Relaxed structures: R-3m CdCl2(0001) on Cm AlGa3N4(010) [wurtzite (11-20)]

9 cells of CdCl2(0001) on 2 of AlGa3N4(010), with [11-20] along [001]; the film is strained by +3.0% and −4.9% in the plane and +1.3% along its normal. The learned potential PET-MAD placed the film on the substrate, for up to three pairs of terminations. DFT then relaxed up to 6 Å on each side of the interface, with the rest of the substrate held and the rest of the film rigid, and the same atoms of each slab alone.

The interface (24 Al, 36 Cd, 72 Cl, 72 Ga and 96 N atoms), relaxed in r2SCAN+rVV10:
300
Lattice="-10.9508 0 0 -5.4764 -10.2742 0 0 0 56" pbc="T T F"
N -15.55 -9.629 7.581
N -10.075 -9.629 7.581
N -10.048 -4.421 7.624
N -4.573 -4.421 7.624
N -8.239 -1.91 7.637
N -2.764 -1.91 7.637
N -13.671 -7.058 7.689
N -8.196 -7.058 7.689
Ga -9.869 -7.825 7.846
Ga -4.394 -7.825 7.846
Ga -8.414 -5.245 7.831
Ga -2.938 -5.245 7.831
Ga -8.394 -0.103 7.834
Ga -2.919 -0.103 7.834
Al -9.859 -2.663 7.865
Al -4.383 -2.663 7.865
Ga -10.977 -10.272 9.15
Ga -5.502 -10.272 9.15
N -12.781 -9.584 9.19
N -7.306 -9.584 9.19
Al -12.762 -7.685 9.182
Al -7.287 -7.685 9.182
N -10.992 -7.071 9.2
N -5.516 -7.071 9.2
Ga -10.965 -5.12 9.15
Ga -5.49 -5.12 9.15
N -12.778 -4.493 9.192
N -7.302 -4.493 9.192
Ga -7.282 -2.554 9.161
Ga -1.807 -2.554 9.161
N -10.915 -1.951 9.215
N -5.44 -1.951 9.215
Ga -13.69 -10.26 10.807
Ga -8.214 -10.26 10.807
N -15.528 -9.641 10.77
N -10.052 -9.641 10.77
Ga -10.033 -7.693 10.808
Ga -4.557 -7.693 10.808
N -13.644 -7.101 10.789
N -8.168 -7.101 10.789
Ga -8.221 -5.138 10.801
Ga -2.745 -5.138 10.801
N -10.043 -4.46 10.775
N -4.568 -4.46 10.775
Al -10.03 -2.558 10.807
Al -4.554 -2.558 10.807
N -8.238 -1.939 10.783
N -2.763 -1.939 10.783
N -12.769 -9.585 12.364
N -7.293 -9.585 12.364
Al -12.774 -7.687 12.364
Al -7.298 -7.687 12.364
N -10.986 -7.069 12.364
N -5.511 -7.069 12.364
Ga -10.942 -5.117 12.364
Ga -5.466 -5.117 12.364
N -12.775 -4.5 12.364
N -7.3 -4.5 12.364
Ga -7.299 -2.556 12.364
Ga -1.824 -2.556 12.364
N -10.91 -1.962 12.364
N -5.435 -1.962 12.364
Ga -5.476 -0.001 12.364
Ga 0 -0.001 12.364
Ga -13.68 -10.254 13.945
Ga -8.204 -10.254 13.945
N -15.513 -9.637 13.945
N -10.038 -9.637 13.945
Ga -10.037 -7.693 13.945
Ga -4.562 -7.693 13.945
N -13.648 -7.099 13.945
N -8.173 -7.099 13.945
Ga -8.214 -5.138 13.945
Ga -2.738 -5.138 13.945
N -10.03 -4.448 13.945
N -4.555 -4.448 13.945
Al -10.036 -2.55 13.945
Al -4.56 -2.55 13.945
N -8.248 -1.932 13.945
N -2.773 -1.932 13.945
N -12.769 -9.585 15.525
N -7.293 -9.585 15.525
Al -12.774 -7.687 15.525
Al -7.298 -7.687 15.525
N -10.986 -7.069 15.525
N -5.511 -7.069 15.525
Ga -10.942 -5.117 15.525
Ga -5.466 -5.117 15.525
N -12.775 -4.5 15.525
N -7.3 -4.5 15.525
Ga -7.299 -2.556 15.525
Ga -1.824 -2.556 15.525
N -10.91 -1.962 15.525
N -5.435 -1.962 15.525
Ga -5.476 -0.001 15.525
Ga 0 -0.001 15.525
Ga -13.68 -10.254 17.106
Ga -8.204 -10.254 17.106
N -15.513 -9.637 17.106
N -10.038 -9.637 17.106
Ga -10.037 -7.693 17.106
Ga -4.562 -7.693 17.106
N -13.648 -7.099 17.106
N -8.173 -7.099 17.106
Ga -8.214 -5.138 17.106
Ga -2.738 -5.138 17.106
N -10.03 -4.448 17.106
N -4.555 -4.448 17.106
Al -10.036 -2.55 17.106
Al -4.56 -2.55 17.106
N -8.248 -1.932 17.106
N -2.773 -1.932 17.106
N -12.769 -9.585 18.687
N -7.293 -9.585 18.687
Al -12.774 -7.687 18.687
Al -7.298 -7.687 18.687
N -10.986 -7.069 18.687
N -5.511 -7.069 18.687
Ga -10.942 -5.117 18.687
Ga -5.466 -5.117 18.687
N -12.775 -4.5 18.687
N -7.3 -4.5 18.687
Ga -7.299 -2.556 18.687
Ga -1.824 -2.556 18.687
N -10.91 -1.962 18.687
N -5.435 -1.962 18.687
Ga -5.476 -0.001 18.687
Ga 0 -0.001 18.687
Ga -8.204 -10.25 20.269
Ga -13.679 -10.249 20.27
N -15.512 -9.634 20.265
N -10.036 -9.633 20.266
Ga -10.039 -7.69 20.267
Ga -4.56 -7.692 20.262
N -13.651 -7.095 20.264
N -8.18 -7.093 20.257
Ga -13.687 -5.136 20.271
Ga -8.215 -5.136 20.267
N -10.031 -4.449 20.268
N -4.553 -4.448 20.264
Al -10.034 -2.549 20.264
Al -4.558 -2.549 20.261
N -8.247 -1.927 20.262
N -2.77 -1.928 20.264
Ga -10.955 -10.271 21.834
Al -12.766 -7.689 21.831
Al -7.295 -7.689 21.817
N -10.975 -7.069 21.845
N -5.502 -7.069 21.835
Ga -10.951 -5.119 21.832
Ga -5.477 -5.119 21.823
Ga -7.294 -2.553 21.823
Ga -1.817 -2.553 21.827
N -10.906 -1.96 21.835
N -5.432 -1.957 21.83
Ga -0.005 0.001 21.832
N -12.777 -9.592 21.851
N -7.302 -9.591 21.85
N -12.785 -4.498 21.857
N -7.312 -4.497 21.85
N -15.51 -9.623 23.436
N -10.037 -9.621 23.443
Ga -4.538 -7.685 23.45
N -13.648 -7.086 23.424
N -8.183 -7.082 23.406
N -10.04 -4.439 23.445
N -4.555 -4.435 23.424
Al -4.551 -2.539 23.439
N -8.258 -1.923 23.428
N -2.779 -1.915 23.428
Ga -13.695 -10.247 23.478
Ga -8.221 -10.24 23.48
Ga -10.029 -7.683 23.473
Ga -8.236 -5.13 23.467
Ga -2.758 -5.132 23.475
Al -10.032 -2.54 23.452
Al -12.619 -7.784 24.822
Al -7.113 -7.772 24.761
Ga -11.128 -5.223 24.815
Ga -5.629 -5.216 24.797
Ga -7.142 -2.684 24.783
Ga -1.678 -2.679 24.795
Ga -5.668 -0.105 24.809
Ga -0.185 -0.097 24.811
N -10.952 -1.917 24.943
N -5.464 -1.924 24.932
N -12.783 -9.557 25.006
N -7.295 -9.531 24.999
N -10.986 -7.036 24.991
N -5.486 -7.029 24.964
N -12.823 -4.489 25.048
N -7.324 -4.495 25.024
Cl -13.236 -7.428 27.716
Cl -4.18 -4.013 27.818
Cl -9.48 -7.415 27.939
Cl -11.254 -4.015 27.885
Cl -9.532 -0.561 27.898
Cl -2.274 -0.631 27.921
Cl -5.982 -7.424 28.017
Cl -5.922 -0.566 27.96
Cl -7.739 -3.928 28.082
Cd -13.214 -5.165 29.108
Cd -15.046 -8.593 29.305
Cd -11.371 -8.566 29.263
Cd -11.372 -1.748 29.329
Cd -4.08 -1.766 29.359
Cd -7.752 -8.616 29.469
Cd -9.537 -5.164 29.485
Cd -5.907 -5.147 29.454
Cd -7.743 -1.697 29.492
Cl -11.462 -6.353 30.726
Cl -4.001 -6.331 30.735
Cl -2.25 -3.002 30.73
Cl -9.598 -9.768 30.836
Cl -5.885 -9.793 30.831
Cl -13.206 -9.664 30.796
Cl -7.726 -6.322 30.925
Cl -9.598 -2.859 30.894
Cl -5.868 -2.878 30.887
Cl -15.031 -8.462 33.781
Cl -11.381 -8.462 33.781
Cl -7.731 -8.462 33.781
Cl -13.206 -5.038 33.781
Cl -9.556 -5.038 33.781
Cl -5.905 -5.038 33.781
Cl -11.38 -1.613 33.781
Cl -7.73 -1.613 33.781
Cl -4.08 -1.613 33.781
Cd -13.207 -9.619 35.242
Cd -9.557 -9.619 35.242
Cd -5.907 -9.619 35.242
Cd -11.382 -6.194 35.242
Cd -7.732 -6.194 35.242
Cd -4.081 -6.194 35.242
Cd -9.556 -2.769 35.242
Cd -5.906 -2.769 35.242
Cd -2.256 -2.769 35.242
Cl -13.207 -7.351 36.703
Cl -9.557 -7.351 36.703
Cl -5.906 -7.351 36.703
Cl -11.381 -3.926 36.703
Cl -7.731 -3.926 36.703
Cl -4.081 -3.926 36.703
Cl -9.556 -0.501 36.703
Cl -5.906 -0.501 36.703
Cl -2.255 -0.501 36.703
Cl -13.206 -9.604 39.648
Cl -9.556 -9.604 39.648
Cl -5.906 -9.604 39.648
Cl -11.381 -6.179 39.648
Cl -7.731 -6.179 39.648
Cl -4.08 -6.179 39.648
Cl -9.556 -2.755 39.648
Cl -5.905 -2.755 39.648
Cl -2.255 -2.755 39.648
Cd -13.207 -7.336 41.109
Cd -9.557 -7.336 41.109
Cd -5.907 -7.336 41.109
Cd -11.382 -3.911 41.109
Cd -7.731 -3.911 41.109
Cd -4.081 -3.911 41.109
Cd -9.556 -0.486 41.109
Cd -5.906 -0.486 41.109
Cd -2.256 -0.486 41.109
Cl -15.032 -8.492 42.571
Cl -11.382 -8.492 42.571
Cl -7.732 -8.492 42.571
Cl -13.207 -5.068 42.571
Cl -9.556 -5.068 42.571
Cl -5.906 -5.068 42.571
Cl -11.381 -1.643 42.571
Cl -7.731 -1.643 42.571
Cl -4.081 -1.643 42.571
Cl -13.211 -7.218 45.513
Cl -9.561 -7.218 45.513
Cl -5.911 -7.218 45.513
Cl -11.386 -3.793 45.513
Cl -7.736 -3.793 45.513
Cl -4.085 -3.793 45.513
Cl -9.56 -0.368 45.513
Cl -5.91 -0.368 45.513
Cl -2.26 -0.368 45.513
Cd -15.038 -8.379 46.971
Cd -11.388 -8.379 46.971
Cd -7.737 -8.379 46.971
Cd -13.212 -4.954 46.971
Cd -9.562 -4.954 46.971
Cd -5.912 -4.954 46.971
Cd -11.387 -1.53 46.971
Cd -7.737 -1.53 46.971
Cd -4.086 -1.53 46.971
Cl -13.214 -9.539 48.434
Cl -9.564 -9.539 48.434
Cl -5.913 -9.539 48.434
Cl -11.388 -6.114 48.434
Cl -7.738 -6.114 48.434
Cl -4.088 -6.114 48.434
Cl -9.563 -2.689 48.434
Cl -5.912 -2.689 48.434
Cl -2.262 -2.689 48.434

The strained slab of R-3m CdCl2(0001) alone (36 Cd and 72 Cl atoms), relaxed in r2SCAN+rVV10:
108
Lattice="-10.9508 0 0 -5.4764 -10.2742 0 0 0 33.6" pbc="T T F"
Cl -13.197 -7.42 6.529
Cl -9.547 -7.42 6.529
Cl -5.897 -7.42 6.529
Cl -11.372 -3.996 6.529
Cl -7.722 -3.996 6.529
Cl -4.072 -3.996 6.529
Cl -9.547 -0.571 6.529
Cl -5.896 -0.571 6.529
Cl -2.246 -0.571 6.529
Cd -15.022 -8.577 7.994
Cd -11.372 -8.577 7.994
Cd -7.722 -8.577 7.994
Cd -13.197 -5.152 7.994
Cd -9.547 -5.152 7.994
Cd -5.896 -5.152 7.994
Cd -11.371 -1.727 7.994
Cd -7.721 -1.727 7.994
Cd -4.071 -1.727 7.994
Cl -13.197 -9.739 9.45
Cl -9.547 -9.739 9.45
Cl -5.897 -9.739 9.45
Cl -11.372 -6.314 9.45
Cl -7.722 -6.314 9.45
Cl -4.071 -6.314 9.45
Cl -9.546 -2.889 9.45
Cl -5.896 -2.889 9.45
Cl -2.246 -2.889 9.45
Cl -15.02 -8.462 12.418
Cl -11.37 -8.462 12.418
Cl -7.72 -8.462 12.418
Cl -13.195 -5.038 12.418
Cl -9.545 -5.038 12.418
Cl -5.894 -5.038 12.418
Cl -11.37 -1.613 12.418
Cl -7.719 -1.613 12.418
Cl -4.069 -1.613 12.418
Cd -13.196 -9.619 13.88
Cd -9.546 -9.619 13.88
Cd -5.896 -9.619 13.88
Cd -11.371 -6.194 13.88
Cd -7.721 -6.194 13.88
Cd -4.07 -6.194 13.88
Cd -9.545 -2.769 13.88
Cd -5.895 -2.769 13.88
Cd -2.245 -2.769 13.88
Cl -13.196 -7.351 15.341
Cl -9.546 -7.351 15.341
Cl -5.895 -7.351 15.341
Cl -11.37 -3.926 15.341
Cl -7.72 -3.926 15.341
Cl -4.07 -3.926 15.341
Cl -9.545 -0.501 15.341
Cl -5.895 -0.501 15.341
Cl -2.244 -0.501 15.341
Cl -13.195 -9.604 18.285
Cl -9.545 -9.604 18.285
Cl -5.895 -9.604 18.285
Cl -11.37 -6.179 18.285
Cl -7.72 -6.179 18.285
Cl -4.069 -6.179 18.285
Cl -9.545 -2.754 18.285
Cl -5.894 -2.754 18.285
Cl -2.244 -2.754 18.285
Cd -13.196 -7.336 19.747
Cd -9.546 -7.336 19.747
Cd -5.896 -7.336 19.747
Cd -11.371 -3.911 19.747
Cd -7.72 -3.911 19.747
Cd -4.07 -3.911 19.747
Cd -9.545 -0.486 19.747
Cd -5.895 -0.486 19.747
Cd -2.245 -0.486 19.747
Cl -15.021 -8.492 21.208
Cl -11.371 -8.492 21.208
Cl -7.721 -8.492 21.208
Cl -13.196 -5.068 21.208
Cl -9.545 -5.068 21.208
Cl -5.895 -5.068 21.208
Cl -11.37 -1.643 21.208
Cl -7.72 -1.643 21.208
Cl -4.07 -1.643 21.208
Cl -13.2 -7.218 24.15
Cl -9.55 -7.218 24.15
Cl -5.9 -7.218 24.15
Cl -11.375 -3.793 24.15
Cl -7.725 -3.793 24.15
Cl -4.074 -3.793 24.15
Cl -9.55 -0.368 24.15
Cl -5.899 -0.368 24.15
Cl -2.249 -0.368 24.15
Cd -15.027 -8.379 25.609
Cd -11.377 -8.379 25.609
Cd -7.726 -8.379 25.609
Cd -13.201 -4.954 25.609
Cd -9.551 -4.954 25.609
Cd -5.901 -4.954 25.609
Cd -11.376 -1.53 25.609
Cd -7.726 -1.53 25.609
Cd -4.075 -1.53 25.609
Cl -13.203 -9.538 27.072
Cl -9.553 -9.538 27.072
Cl -5.902 -9.538 27.072
Cl -11.377 -6.114 27.072
Cl -7.727 -6.114 27.072
Cl -4.077 -6.114 27.072
Cl -9.552 -2.689 27.072
Cl -5.902 -2.689 27.072
Cl -2.251 -2.689 27.072
